Relaxed structures from a DFT study of these cases:
- HfCl4 adsorbed on a full inhibitor layer of ethanol (bound by EtOH → C2H5O* + ½ H2; 6.7 per nm²) on bare W(110)
- the reaction HfCl4 → HfCl3* + Cl* at a full inhibitor layer of ethanol (bound by EtOH → C2H5O* + ½ H2; 6.7 per nm²) on bare W(110)
- the reaction [C2H5O]* + HfCl4 → Cl* + [C2H5O]HfCl3 at a full inhibitor layer of ethanol (bound by EtOH → C2H5O* + ½ H2; 6.7 per nm²) on bare W(110)
- HfCl4 adsorbed on a full inhibitor layer of ethanol (bound by EtOH → C2H5O* + ½ H2; 6.7 per nm²), less one molecule per cell, on bare W(110)
- the reaction HfCl4 → HfCl3* + Cl* at a full inhibitor layer of ethanol (bound by EtOH → C2H5O* + ½ H2; 6.7 per nm²), less one molecule per cell, on bare W(110)
- the reaction [C2H5O]* + HfCl4 → Cl* + [C2H5O]HfCl3 at a full inhibitor layer of ethanol (bound by EtOH → C2H5O* + ½ H2; 6.7 per nm²), less one molecule per cell, on bare W(110)

They can include metastable forms and reference structures, such as a clean host or a free molecule. Learned potentials proposed many of the starting structures, and made any amorphous part.

A slab (C20Cl4H50HfO10W84), relaxed in r2SCAN+rVV10 with the first 42 atoms held:
169
Lattice="12.9382 0 0 -5.9863 11.47 0 0 0 30" pbc="T T F"
W 3.862 0.273 6
W 11.586 0.819 6
W 6.373 1.365 6
W 1.159 1.912 6
W 8.883 2.458 6
W 3.669 3.004 6
W -1.545 3.55 6
W 6.179 4.096 6
W 0.965 4.643 6
W 8.69 5.189 6
W 3.476 5.735 6
W -1.738 6.281 6
W 5.986 6.827 6
W 0.772 7.374 6
W 8.497 7.92 6
W 3.283 8.466 6
W -1.931 9.012 6
W 5.793 9.558 6
W 0.579 10.104 6
W -4.635 10.651 6
W 3.09 11.197 6
W 0 0 8.235
W 7.724 0.546 8.235
W 2.51 1.092 8.235
W 10.235 1.639 8.235
W 5.021 2.185 8.235
W -0.193 2.731 8.235
W 7.531 3.277 8.235
W 2.317 3.823 8.235
W 10.042 4.37 8.235
W 4.828 4.916 8.235
W -0.386 5.462 8.235
W 7.338 6.008 8.235
W 2.124 6.554 8.235
W -3.09 7.101 8.235
W 4.635 7.647 8.235
W -0.579 8.193 8.235
W 7.145 8.739 8.235
W 1.931 9.285 8.235
W -3.283 9.832 8.235
W 4.441 10.378 8.235
W -0.772 10.924 8.235
W 8.888 2.463 10.447
W 3.863 0.268 10.489
W 11.577 0.808 10.479
W 6.376 1.377 10.465
W 1.159 1.916 10.468
W 3.665 3.009 10.498
W -1.547 3.548 10.472
W 6.193 4.107 10.456
W 0.96 4.645 10.48
W 8.696 5.198 10.475
W 3.484 5.752 10.488
W -1.73 6.295 10.463
W 5.989 6.837 10.475
W 0.765 7.379 10.471
W 8.502 7.91 10.475
W 3.285 8.467 10.473
W -1.931 9.011 10.479
W 5.77 9.528 10.523
W 0.571 10.088 10.465
W -4.636 10.646 10.462
W 3.09 11.182 10.481
W 7.716 0.566 12.522
W 10.04 4.38 12.543
W 0.061 0.062 12.608
W 5.111 2.209 12.644
W -0.277 2.701 12.635
W 4.813 4.927 12.597
W 2.176 6.513 12.594
W 7.121 8.681 12.611
W -3.211 9.844 12.644
W 2.422 1.024 12.65
W 10.239 1.673 12.688
W 7.488 3.286 12.685
W 2.345 3.747 12.709
W -0.354 5.466 12.681
W 7.34 6.029 12.658
W -3.086 7.116 12.686
W -0.539 8.144 12.652
W 1.923 9.297 12.686
W 4.303 10.376 12.724
W -0.803 10.951 12.678
W 4.646 7.681 12.887
O 3.123 5.175 14.086
O 6.507 10.151 14.103
O 10.178 0.322 14.313
O 5.018 0.894 14.289
O 2.585 2.338 14.3
O -0.093 4.066 14.306
O 7.339 4.656 14.346
O -3.468 8.535 14.324
O 0.666 8.797 14.343
O 4.764 7.721 14.818
H 8.229 0.075 14.961
H 10.998 3.615 15.084
H 1.116 6.947 15.123
H 6.792 1.453 15.171
H 0.842 1.707 15.172
H 9.203 4.422 15.199
H -1.65 8.614 15.293
H -4.836 10.686 15.265
C 9.246 0.2 15.381
C -0.942 3.911 15.443
C 8.239 4.9 15.428
H 6.732 7.534 15.384
C 7.103 10.269 15.416
C 5.78 1.136 15.469
C 1.812 2.118 15.483
C 3.108 5.261 15.531
H 8.429 5.975 15.484
C 0.893 7.964 15.481
C -2.704 8.829 15.498
H 5.042 4.328 15.553
H -1.327 6.008 15.602
H 5.759 6.115 15.61
H 9.107 2.298 15.729
C 5.735 7.2 15.704
H -2.769 9.905 15.681
H 3.323 6.302 15.762
H 2.934 8.55 15.833
H 7.218 9.264 15.814
H 0.167 10.524 15.764
H 2.853 0.296 15.865
H 2.088 5.031 15.853
H 3.47 10.735 15.906
H 12.15 0.656 15.962
H 5.326 1.986 15.985
H -0.567 3.079 16.049
H 1.625 3.08 15.964
H -0.048 7.897 16.04
H 3.765 3.322 16.203
C 4.126 4.34 16.151
C -1.011 5.183 16.248
C 9.313 1.391 16.3
C 2.505 1.162 16.427
C 1.99 8.482 16.378
C 6.297 11.12 16.359
C -0.166 11.382 16.35
H 5.315 10.689 16.538
H 7.33 3.361 16.639
H -3.079 6.994 16.58
C 7.685 4.387 16.742
H -0.04 5.442 16.678
C -3.19 8.07 16.712
H 10.297 1.486 16.76
H 1.737 9.456 16.797
H -1.147 11.158 16.769
H 3.366 1.607 16.923
H -4.239 8.285 16.926
H 8.571 1.301 17.097
H 6.856 5 17.095
H -1.747 5.077 17.05
C 5.457 7.604 17.138
H 6.515 0.066 17.18
H 1.809 0.834 17.201
H 4.375 4.678 17.16
H 2.122 7.786 17.214
H 5.381 8.687 17.238
H 6.819 11.177 17.318
H 8.47 4.401 17.505
H 4.524 7.168 17.501
H -2.599 8.364 17.583
H 6.267 7.258 17.786
Cl 1.684 3.961 18.718
Cl 10.931 3.304 19.316
Cl -0.622 6.89 19.457
Hf -0.207 4.653 19.852
Cl 0.202 4.405 22.102

A slab (C20Cl4H50HfO10W84), relaxed in r2SCAN+rVV10 with the first 42 atoms held:
169
Lattice="12.9382 0 0 -5.9863 11.47 0 0 0 30" pbc="T T F"
W 3.862 0.273 6
W 11.586 0.819 6
W 6.373 1.365 6
W 1.159 1.912 6
W 8.883 2.458 6
W 3.669 3.004 6
W -1.545 3.55 6
W 6.179 4.096 6
W 0.965 4.643 6
W 8.69 5.189 6
W 3.476 5.735 6
W -1.738 6.281 6
W 5.986 6.827 6
W 0.772 7.374 6
W 8.497 7.92 6
W 3.283 8.466 6
W -1.931 9.012 6
W 5.793 9.558 6
W 0.579 10.104 6
W -4.635 10.651 6
W 3.09 11.197 6
W 0 0 8.235
W 7.724 0.546 8.235
W 2.51 1.092 8.235
W 10.235 1.639 8.235
W 5.021 2.185 8.235
W -0.193 2.731 8.235
W 7.531 3.277 8.235
W 2.317 3.823 8.235
W 10.042 4.37 8.235
W 4.828 4.916 8.235
W -0.386 5.462 8.235
W 7.338 6.008 8.235
W 2.124 6.554 8.235
W -3.09 7.101 8.235
W 4.635 7.647 8.235
W -0.579 8.193 8.235
W 7.145 8.739 8.235
W 1.931 9.285 8.235
W -3.283 9.832 8.235
W 4.441 10.378 8.235
W -0.772 10.924 8.235
W 8.888 2.462 10.446
W 3.862 0.268 10.49
W 11.577 0.808 10.478
W 6.376 1.376 10.465
W 1.16 1.916 10.468
W 3.665 3.008 10.497
W -1.548 3.548 10.471
W 6.193 4.106 10.456
W 0.961 4.645 10.48
W 8.696 5.198 10.475
W 3.484 5.752 10.489
W -1.73 6.295 10.463
W 5.989 6.836 10.475
W 0.765 7.379 10.471
W 8.502 7.91 10.475
W 3.285 8.468 10.474
W -1.931 9.011 10.479
W 5.77 9.527 10.523
W 0.571 10.088 10.466
W -4.636 10.647 10.463
W 3.09 11.182 10.482
W 7.716 0.564 12.523
W 10.038 4.38 12.543
W 0.059 0.062 12.606
W 5.108 2.208 12.641
W -0.277 2.703 12.63
W 4.811 4.923 12.598
W 2.174 6.511 12.595
W 7.119 8.679 12.608
W -3.215 9.843 12.645
W 2.42 1.025 12.656
W 10.239 1.673 12.685
W 7.488 3.284 12.684
W 2.347 3.745 12.709
W -0.355 5.467 12.681
W 7.339 6.028 12.658
W -3.088 7.116 12.687
W -0.54 8.143 12.653
W 1.923 9.296 12.686
W 4.306 10.375 12.729
W -0.805 10.95 12.679
W 4.644 7.678 12.887
O 3.121 5.174 14.086
O 6.482 10.149 14.091
O 10.172 0.331 14.314
O 5.001 0.896 14.287
O 2.557 2.34 14.315
O -0.111 4.068 14.301
O 7.323 4.655 14.345
O -3.47 8.533 14.325
O 0.662 8.796 14.341
O 4.758 7.711 14.818
H 8.212 0.107 14.939
H 10.948 3.674 15.029
H 1.117 6.95 15.135
H 6.762 1.466 15.183
H 0.808 1.704 15.173
H 9.181 4.442 15.215
H -1.649 8.621 15.288
H -4.866 10.656 15.271
C 9.227 0.217 15.37
C -0.982 3.892 15.417
C 8.208 4.902 15.438
H 6.718 7.484 15.394
C 7.071 10.24 15.41
C 5.751 1.14 15.474
C 1.778 2.111 15.492
H 5.004 4.272 15.535
C 3.092 5.249 15.532
H 8.382 5.98 15.505
C 0.895 7.971 15.484
C -2.705 8.82 15.499
H 5.718 6.083 15.606
H 9.115 2.315 15.724
H -1.271 5.989 15.712
C 5.714 7.167 15.708
H -2.783 9.893 15.698
H 2.068 5.018 15.838
H 3.303 6.289 15.774
H 2.936 8.566 15.813
H 7.183 9.225 15.787
H 0.156 10.528 15.763
H 2.818 0.285 15.855
H 3.432 10.748 15.894
H 12.137 0.622 16.004
H 5.285 1.981 15.992
H -0.664 3.003 15.97
H 1.589 3.069 15.985
H -0.043 7.908 16.048
H 3.721 3.314 16.247
C 4.104 4.321 16.156
C 9.296 1.403 16.296
C -1 5.109 16.303
C -0.189 11.381 16.349
C 2.465 1.143 16.427
C 1.997 8.502 16.367
C 6.266 11.072 16.369
H -3.069 6.965 16.548
H 5.276 10.649 16.525
H 7.31 3.343 16.629
C 7.65 4.372 16.744
C -3.177 8.037 16.704
H 10.272 1.48 16.777
H -0.021 5.297 16.758
H 1.744 9.482 16.771
H -1.171 11.146 16.761
H 3.325 1.582 16.933
H -4.224 8.249 16.934
H 8.533 1.319 17.073
H 4.388 4.681 17.147
H -1.743 4.982 17.094
H 6.81 4.971 17.094
C 5.437 7.567 17.143
H 6.486 0.069 17.183
H 1.764 0.803 17.192
H 2.138 7.82 17.21
H 5.382 8.651 17.249
H 6.78 11.092 17.334
H 8.428 4.392 17.513
H 4.493 7.149 17.5
H -2.575 8.313 17.574
H 6.237 7.201 17.792
Cl -0.412 2.507 18.812
Cl 2.056 5.377 18.931
Hf 0.155 4.473 19.886
Cl -1.581 5.997 19.875
Cl 0.635 3.962 22.076

A slab (C20H50O10W84), relaxed in r2SCAN+rVV10 with the first 42 atoms held:
164
Lattice="12.9382 0 0 -5.9863 11.47 0 0 0 25" pbc="T T F"
W 3.862 0.273 6
W 11.586 0.819 6
W 6.373 1.365 6
W 1.159 1.912 6
W 8.883 2.458 6
W 3.669 3.004 6
W -1.545 3.55 6
W 6.179 4.096 6
W 0.965 4.643 6
W 8.69 5.189 6
W 3.476 5.735 6
W -1.738 6.281 6
W 5.986 6.827 6
W 0.772 7.374 6
W 8.497 7.92 6
W 3.283 8.466 6
W -1.931 9.012 6
W 5.793 9.558 6
W 0.579 10.104 6
W -4.635 10.651 6
W 3.09 11.197 6
W 0 0 8.235
W 7.724 0.546 8.235
W 2.51 1.092 8.235
W 10.235 1.639 8.235
W 5.021 2.185 8.235
W -0.193 2.731 8.235
W 7.531 3.277 8.235
W 2.317 3.823 8.235
W 10.042 4.37 8.235
W 4.828 4.916 8.235
W -0.386 5.462 8.235
W 7.338 6.008 8.235
W 2.124 6.554 8.235
W -3.09 7.101 8.235
W 4.635 7.647 8.235
W -0.579 8.193 8.235
W 7.145 8.739 8.235
W 1.931 9.285 8.235
W -3.283 9.832 8.235
W 4.441 10.378 8.235
W -0.772 10.924 8.235
W 8.89 2.469 10.448
W 3.863 0.271 10.485
W 11.58 0.811 10.481
W 6.375 1.383 10.463
W 1.156 1.91 10.471
W 3.665 3.011 10.497
W -1.547 3.546 10.477
W 6.195 4.11 10.456
W 0.959 4.642 10.478
W 8.699 5.2 10.477
W 3.485 5.749 10.486
W -1.73 6.294 10.469
W 5.993 6.837 10.472
W 0.762 7.377 10.47
W 8.503 7.913 10.485
W 3.282 8.463 10.462
W -1.929 9.01 10.486
W 5.775 9.53 10.519
W 0.569 10.092 10.462
W -4.637 10.644 10.469
W 3.088 11.19 10.47
W 7.713 0.581 12.52
W 0.067 0.045 12.636
W 2.427 1.024 12.646
W 5.11 2.216 12.644
W -0.274 2.692 12.638
W 10.043 4.377 12.552
W 4.823 4.937 12.596
W 2.173 6.509 12.577
W 7.112 8.689 12.629
W 10.239 1.66 12.698
W 7.494 3.297 12.688
W 2.345 3.75 12.698
W -0.348 5.456 12.685
W 7.343 6.04 12.666
W -3.074 7.109 12.697
W -0.518 8.143 12.662
W 1.906 9.322 12.665
W -3.179 9.843 12.654
W 4.291 10.378 12.666
W -0.806 10.962 12.675
W 4.649 7.708 12.878
O 3.144 5.178 14.066
O 6.762 10.108 14.2
O 10.286 0.252 14.31
O 5.084 0.905 14.3
O 2.603 2.333 14.295
O -0.065 4.054 14.308
O -3.335 8.517 14.33
O 7.306 4.67 14.352
O 0.786 8.734 14.364
O 4.611 7.764 14.814
H 2.396 11.393 15.035
H 6.938 1.384 15.066
H -1.945 3.872 15.123
H 1.048 6.824 15.095
H 0.935 1.612 15.243
H 9.194 4.58 15.183
H -4.585 10.881 15.234
C 1.359 7.849 15.344
H 2.447 7.915 15.252
H -1.488 8.605 15.257
C 9.406 0.083 15.417
C 5.931 1.108 15.428
C 8.191 4.958 15.435
C 7.455 10.294 15.444
C 1.886 2.09 15.511
C -0.896 3.882 15.457
C 3.158 5.184 15.508
H 8.279 6.045 15.52
C -2.549 8.727 15.505
H 5.216 4.596 15.595
H 4.08 3.273 15.737
H 5.884 6.43 15.723
H 6.436 8.086 15.675
H 0.277 10.487 15.687
H 9.242 2.182 15.761
H 2.166 4.868 15.836
H 3.309 6.218 15.805
C 5.551 7.467 15.825
H 7.787 9.318 15.798
H -2.683 9.767 15.821
H 3.088 0.363 15.91
H -0.698 2.892 15.881
H 3.697 10.624 15.93
H 5.556 1.975 15.979
H 1.651 3.048 15.979
C 4.257 4.302 16.025
H -0.799 5.949 16.013
H 12.247 0.481 16.095
C 9.463 1.279 16.336
H -2.806 6.747 16.306
C -0.007 11.347 16.294
C 2.682 1.215 16.455
C -0.665 4.97 16.477
C 6.568 10.969 16.456
H 7.44 3.313 16.613
C -2.958 7.782 16.613
H 5.671 10.379 16.634
C 7.708 4.361 16.742
H 10.448 1.389 16.79
C 0.964 8.178 16.769
H -0.974 11.144 16.758
H 3.514 1.748 16.911
H 0.34 4.921 16.902
H -4.01 7.91 16.881
H -0.117 8.22 16.9
H 6.717 0.003 17.091
H 8.725 1.184 17.136
H 4.323 4.372 17.115
H 6.839 4.894 17.13
H 1.392 9.126 17.094
C 4.974 7.712 17.21
H 2.035 0.852 17.256
H -1.383 4.873 17.296
H 4.53 8.707 17.274
H 1.352 7.392 17.424
H 7.098 11.081 17.405
H 8.505 4.422 17.488
H 4.203 6.986 17.471
H -2.356 7.968 17.507
H 5.767 7.643 17.96

A slab (C20H50O10W84), relaxed in r2SCAN+rVV10 with the first 42 atoms held:
164
Lattice="12.9382 0 0 -5.9863 11.47 0 0 0 25" pbc="T T F"
W 3.862 0.273 6
W 11.586 0.819 6
W 6.373 1.365 6
W 1.159 1.912 6
W 8.883 2.458 6
W 3.669 3.004 6
W -1.545 3.55 6
W 6.179 4.096 6
W 0.965 4.643 6
W 8.69 5.189 6
W 3.476 5.735 6
W -1.738 6.281 6
W 5.986 6.827 6
W 0.772 7.374 6
W 8.497 7.92 6
W 3.283 8.466 6
W -1.931 9.012 6
W 5.793 9.558 6
W 0.579 10.104 6
W -4.635 10.651 6
W 3.09 11.197 6
W 0 0 8.235
W 7.724 0.546 8.235
W 2.51 1.092 8.235
W 10.235 1.639 8.235
W 5.021 2.185 8.235
W -0.193 2.731 8.235
W 7.531 3.277 8.235
W 2.317 3.823 8.235
W 10.042 4.37 8.235
W 4.828 4.916 8.235
W -0.386 5.462 8.235
W 7.338 6.008 8.235
W 2.124 6.554 8.235
W -3.09 7.101 8.235
W 4.635 7.647 8.235
W -0.579 8.193 8.235
W 7.145 8.739 8.235
W 1.931 9.285 8.235
W -3.283 9.832 8.235
W 4.441 10.378 8.235
W -0.772 10.924 8.235
W 8.889 2.464 10.446
W 3.862 0.268 10.488
W 11.578 0.809 10.481
W 6.375 1.376 10.463
W 1.158 1.916 10.47
W 3.664 3.009 10.496
W -1.547 3.549 10.474
W 6.193 4.106 10.455
W 0.961 4.645 10.481
W 8.696 5.197 10.477
W 3.484 5.751 10.488
W -1.731 6.293 10.465
W 5.99 6.836 10.476
W 0.764 7.378 10.47
W 8.502 7.91 10.475
W 3.285 8.468 10.472
W -1.932 9.011 10.479
W 5.77 9.528 10.523
W 0.571 10.089 10.464
W -4.637 10.646 10.462
W 3.09 11.183 10.48
W 7.717 0.567 12.522
W 0.06 0.06 12.611
W 5.106 2.207 12.638
W -0.281 2.709 12.64
W 10.04 4.381 12.55
W 4.81 4.924 12.598
W 2.176 6.512 12.592
W -0.54 8.143 12.647
W 7.119 8.678 12.609
W -3.212 9.849 12.643
W 2.421 1.026 12.651
W 10.241 1.674 12.689
W 7.487 3.283 12.679
W 2.346 3.746 12.71
W -0.348 5.469 12.686
W 7.34 6.027 12.66
W -3.086 7.117 12.69
W 1.923 9.298 12.682
W 4.3 10.379 12.723
W -0.804 10.952 12.677
W 4.642 7.684 12.884
O 3.123 5.175 14.085
O 6.522 10.132 14.107
O 10.193 0.323 14.32
O 5.012 0.898 14.286
O 2.565 2.335 14.309
O -0.08 4.074 14.316
O 7.286 4.638 14.343
O -3.446 8.548 14.324
O 0.651 8.805 14.335
O 4.749 7.722 14.819
H 8.232 0.123 14.948
H -1.97 4.118 15.119
H 1.077 6.95 15.113
H 6.772 1.493 15.174
H 0.831 1.658 15.17
H 9.131 4.41 15.226
H -1.653 8.965 15.253
H -4.828 10.697 15.26
C 9.249 0.21 15.378
C -0.946 3.884 15.439
C 8.159 4.871 15.447
H 6.713 7.502 15.387
C 7.132 10.235 15.413
C 5.765 1.153 15.467
C 1.797 2.076 15.486
C 3.074 5.268 15.527
H 8.335 5.946 15.528
C 0.855 7.967 15.472
C -2.702 8.79 15.518
H 4.982 4.286 15.594
H 5.72 6.092 15.592
H -0.939 2.822 15.706
C 5.71 7.177 15.7
H 2.883 0.268 15.807
H 9.206 2.309 15.751
H 2.044 5.055 15.819
H 3.297 6.308 15.756
H 2.896 8.535 15.841
H 7.299 9.224 15.787
H 0.229 10.558 15.757
H 3.44 10.731 15.891
H 12.152 0.584 16.019
H 5.289 1.99 15.984
H 1.598 3.023 15.992
H -2.525 6.714 16.031
H -0.097 7.91 16.012
H -3.078 9.716 15.966
C 4.063 4.339 16.184
C 9.339 1.385 16.317
H 3.678 3.333 16.27
H -0.481 5.786 16.33
C -0.154 11.395 16.341
C 2.512 1.106 16.399
C 1.95 8.471 16.382
C 6.3 11.034 16.378
C -2.844 7.649 16.497
H 5.316 10.589 16.511
H 7.272 3.291 16.62
C -0.56 4.74 16.624
C 7.596 4.324 16.743
H -1.137 11.127 16.728
H 10.305 1.421 16.822
H -3.881 7.54 16.825
H 1.705 9.445 16.805
H 3.366 1.556 16.905
H 8.558 1.322 17.078
H 0.387 4.428 17.068
H 6.746 4.909 17.092
C 5.436 7.564 17.139
H 6.499 0.099 17.191
H 1.826 0.735 17.163
H 4.316 4.707 17.182
H 2.074 7.768 17.212
H 5.398 8.647 17.258
H -1.332 4.659 17.395
H -2.224 7.83 17.379
H 6.799 11.055 17.35
H 8.369 4.351 17.517
H 4.485 7.156 17.486
H 6.228 7.177 17.786

A slab (C20H50O10W84), relaxed in r2SCAN+rVV10 with the first 42 atoms held:
164
Lattice="12.9382 0 0 -5.9863 11.47 0 0 0 25" pbc="T T F"
W 3.862 0.273 6
W 11.586 0.819 6
W 6.373 1.365 6
W 1.159 1.912 6
W 8.883 2.458 6
W 3.669 3.004 6
W -1.545 3.55 6
W 6.179 4.096 6
W 0.965 4.643 6
W 8.69 5.189 6
W 3.476 5.735 6
W -1.738 6.281 6
W 5.986 6.827 6
W 0.772 7.374 6
W 8.497 7.92 6
W 3.283 8.466 6
W -1.931 9.012 6
W 5.793 9.558 6
W 0.579 10.104 6
W -4.635 10.651 6
W 3.09 11.197 6
W 0 0 8.235
W 7.724 0.546 8.235
W 2.51 1.092 8.235
W 10.235 1.639 8.235
W 5.021 2.185 8.235
W -0.193 2.731 8.235
W 7.531 3.277 8.235
W 2.317 3.823 8.235
W 10.042 4.37 8.235
W 4.828 4.916 8.235
W -0.386 5.462 8.235
W 7.338 6.008 8.235
W 2.124 6.554 8.235
W -3.09 7.101 8.235
W 4.635 7.647 8.235
W -0.579 8.193 8.235
W 7.145 8.739 8.235
W 1.931 9.285 8.235
W -3.283 9.832 8.235
W 4.441 10.378 8.235
W -0.772 10.924 8.235
W 6.179 4.103 10.449
W -4.637 10.657 10.445
W 3.874 0.276 10.485
W 11.577 0.813 10.483
W 6.375 1.377 10.462
W 1.164 1.921 10.464
W 8.895 2.474 10.458
W 3.666 3.015 10.508
W -1.542 3.555 10.483
W 0.961 4.645 10.488
W 8.695 5.186 10.471
W 3.481 5.749 10.49
W -1.733 6.292 10.491
W 5.986 6.833 10.481
W 0.765 7.375 10.473
W 8.514 7.918 10.456
W 3.286 8.463 10.475
W -1.921 9.019 10.491
W 5.772 9.53 10.508
W 0.569 10.075 10.473
W 3.093 11.176 10.466
W 7.74 0.545 12.518
W 0.073 0.057 12.601
W 2.434 1.031 12.64
W -0.285 2.72 12.641
W 7.301 6.09 12.582
W 2.169 6.51 12.587
W -3.115 7.073 12.644
W 7.146 8.727 12.605
W -3.208 9.858 12.613
W 10.267 1.619 12.663
W 5.14 2.245 12.662
W 7.534 3.243 12.676
W 2.359 3.76 12.694
W 9.978 4.413 12.663
W 4.866 4.927 12.65
W -0.381 5.453 12.701
W 1.892 9.311 12.673
W 4.332 10.36 12.737
W -0.765 11.024 12.678
W -0.545 8.133 12.753
W 4.621 7.68 12.899
O 3.119 5.171 14.125
O -2.382 8.456 14.08
O 6.446 10.139 14.082
O 10.182 0.298 14.33
O 5.037 0.926 14.306
O 2.536 2.297 14.298
O 8.708 3.783 14.359
O -0.123 4.069 14.352
O 0.692 8.839 14.411
O 4.663 7.723 14.837
H 8.201 0.164 14.916
H 8.145 5.647 15.049
H 0.804 1.566 15.132
H 6.792 1.551 15.181
H -1.967 4.429 15.182
H 2.313 7.846 15.177
H 0.777 6.972 15.283
H -4.899 10.526 15.292
C 9.215 0.145 15.361
C -1.05 3.885 15.435
C 8.38 4.639 15.446
C 1.247 7.955 15.401
C 7.026 10.13 15.404
C 5.795 1.196 15.481
C 1.768 1.983 15.461
H -1.312 2.823 15.493
C 2.827 5.186 15.544
H 6.566 7.299 15.503
C -2.481 8.628 15.506
H 6.371 3.954 15.634
H 1.768 4.937 15.621
H 5.44 5.978 15.561
C 5.519 7.054 15.736
H -3.492 8.983 15.719
H 7.098 9.088 15.721
H 2.841 0.15 15.764
H 3.906 3.355 15.787
H -1.767 9.412 15.768
H 0.281 10.612 15.771
H 3.338 10.608 15.784
H 9.31 2.201 15.915
H 2.971 6.212 15.877
H -1.239 6.938 15.91
H 5.313 2.026 16.003
H 1.56 2.909 15.992
H -2.967 6.607 16.01
H 12.146 0.501 16.089
H 9.276 4.747 16.068
C -2.197 7.343 16.231
C 7.238 4.114 16.277
C 2.5 1.006 16.351
C 9.355 1.228 16.404
C 3.679 4.245 16.366
C 6.241 10.931 16.405
C -0.1 11.448 16.357
H 5.239 10.527 16.529
H 4.608 4.7 16.695
H -0.142 5.392 16.709
H 3.372 1.465 16.817
H 7.49 3.177 16.77
C -0.527 4.374 16.773
C 1.098 8.446 16.826
H -1.075 11.18 16.766
H 10.296 1.145 16.948
H 6.982 4.848 17.046
H 1.688 9.345 17.007
H 1.834 0.657 17.144
H 8.541 1.159 17.128
H 0.06 8.654 17.089
H 6.564 0.156 17.196
H 0.258 3.733 17.176
C 5.189 7.409 17.172
H 3.125 3.944 17.26
H -2.168 7.514 17.31
H 5.29 8.482 17.34
H 4.166 7.124 17.427
H 6.751 10.889 17.371
H -1.352 4.376 17.491
H 1.466 7.664 17.497
H 5.867 6.893 17.858

A slab (C20Cl4H50HfO10W84), relaxed in r2SCAN+rVV10 with the first 42 atoms held:
169
Lattice="12.9382 0 0 -5.9863 11.47 0 0 0 30" pbc="T T F"
W 3.862 0.273 6
W 11.586 0.819 6
W 6.373 1.365 6
W 1.159 1.912 6
W 8.883 2.458 6
W 3.669 3.004 6
W -1.545 3.55 6
W 6.179 4.096 6
W 0.965 4.643 6
W 8.69 5.189 6
W 3.476 5.735 6
W -1.738 6.281 6
W 5.986 6.827 6
W 0.772 7.374 6
W 8.497 7.92 6
W 3.283 8.466 6
W -1.931 9.012 6
W 5.793 9.558 6
W 0.579 10.104 6
W -4.635 10.651 6
W 3.09 11.197 6
W 0 0 8.235
W 7.724 0.546 8.235
W 2.51 1.092 8.235
W 10.235 1.639 8.235
W 5.021 2.185 8.235
W -0.193 2.731 8.235
W 7.531 3.277 8.235
W 2.317 3.823 8.235
W 10.042 4.37 8.235
W 4.828 4.916 8.235
W -0.386 5.462 8.235
W 7.338 6.008 8.235
W 2.124 6.554 8.235
W -3.09 7.101 8.235
W 4.635 7.647 8.235
W -0.579 8.193 8.235
W 7.145 8.739 8.235
W 1.931 9.285 8.235
W -3.283 9.832 8.235
W 4.441 10.378 8.235
W -0.772 10.924 8.235
W 8.893 2.469 10.434
W 6.185 4.108 10.433
W 3.872 0.28 10.485
W 11.581 0.817 10.483
W 6.366 1.372 10.455
W 1.155 1.914 10.467
W 3.662 3.019 10.504
W -1.545 3.548 10.481
W 0.96 4.646 10.476
W 8.702 5.206 10.466
W 3.484 5.753 10.486
W -1.721 6.303 10.486
W 5.993 6.843 10.496
W 0.769 7.376 10.457
W 8.513 7.917 10.495
W 3.286 8.46 10.462
W -1.921 9.012 10.498
W 5.775 9.533 10.53
W 0.57 10.078 10.472
W -4.638 10.645 10.464
W 3.09 11.186 10.468
W 7.732 0.562 12.52
W 0.07 0.056 12.627
W 2.435 1.042 12.646
W 7.537 3.278 12.593
W 9.993 4.357 12.57
W 4.896 4.941 12.644
W 7.284 5.967 12.621
W 2.159 6.52 12.57
W -3.162 9.893 12.623
W 10.232 1.656 12.71
W 5.132 2.234 12.661
W -0.264 2.718 12.657
W 2.345 3.764 12.671
W -0.35 5.449 12.691
W -3.063 7.097 12.696
W -0.535 8.13 12.75
W 7.187 8.764 12.697
W 1.886 9.317 12.669
W 4.293 10.385 12.661
W -0.748 11.033 12.684
W 4.619 7.724 12.915
O 3.163 5.188 14.038
O -2.273 8.507 14.099
O 6.725 10.189 14.239
O 10.285 0.274 14.323
O 5.148 0.95 14.327
O 2.652 2.345 14.278
O -0.184 4.085 14.36
O 0.728 8.821 14.415
Cl 8.061 7.164 14.593
O 4.603 7.758 14.834
H 2.395 11.383 15.033
H 7.011 1.459 15.062
H -2.048 4.497 15.162
H 2.385 7.917 15.216
H -4.585 10.92 15.242
H 0.982 1.673 15.27
H 0.908 6.943 15.261
C 9.401 0.083 15.421
C 6.005 1.213 15.44
H -1.467 2.849 15.397
C -1.153 3.897 15.4
C 1.309 7.954 15.407
C 1.96 2.11 15.509
C 3.12 5.225 15.481
C -2.27 8.602 15.542
C 7.426 10.385 15.472
H 5.204 4.782 15.697
H 9.196 2.176 15.808
H 4.155 3.378 15.779
H 2.131 4.87 15.776
H 3.211 6.269 15.758
H -1.061 6.852 15.769
H -3.246 8.982 15.848
H -1.515 9.35 15.787
H 0.352 10.618 15.8
H 3.093 0.322 15.893
H 5.642 2.115 15.941
H 7.703 9.406 15.869
H 3.705 10.623 15.922
H 1.776 3.071 15.988
H -2.778 6.559 16.018
C 5.333 7.688 16.033
H 6.138 8.418 15.987
H 12.266 0.626 16.074
C 4.243 4.419 16.07
H 5.807 6.7 16.114
C -1.972 7.274 16.188
C 6.039 0.029 16.366
C 2.757 1.212 16.429
C 9.435 1.264 16.361
C 6.58 11.128 16.475
Cl 7.953 4.466 16.713
H -0.084 5.234 16.733
H 5.679 10.563 16.717
H 10.419 1.379 16.817
H 3.637 1.717 16.824
C -0.609 4.278 16.765
C 1.085 8.418 16.833
H -0.923 11.316 16.818
H 0.039 8.621 17.049
H 1.66 9.317 17.057
H 6.758 0.189 17.172
H 8.7 1.143 17.16
H 0.072 3.521 17.157
H 4.236 4.497 17.162
H 3.944 8.908 17.152
H 2.138 0.907 17.275
H -1.839 7.408 17.265
C 4.488 7.969 17.262
H -5.793 11.276 17.398
H -1.445 4.378 17.464
H 3.767 7.179 17.47
H 1.421 7.63 17.512
H 5.143 8.059 18.133
Cl 8.176 8.036 18.328
Hf 7.974 5.728 18.651
H 10.385 2.776 18.88
O 9.438 5.153 19.649
H -1.5 4.835 19.866
Cl 6.032 5.271 19.854
C 10.372 2.955 19.956
C 10.497 4.432 20.253
H 11.204 2.41 20.405
H 9.44 2.559 20.363
H 10.462 4.626 21.328
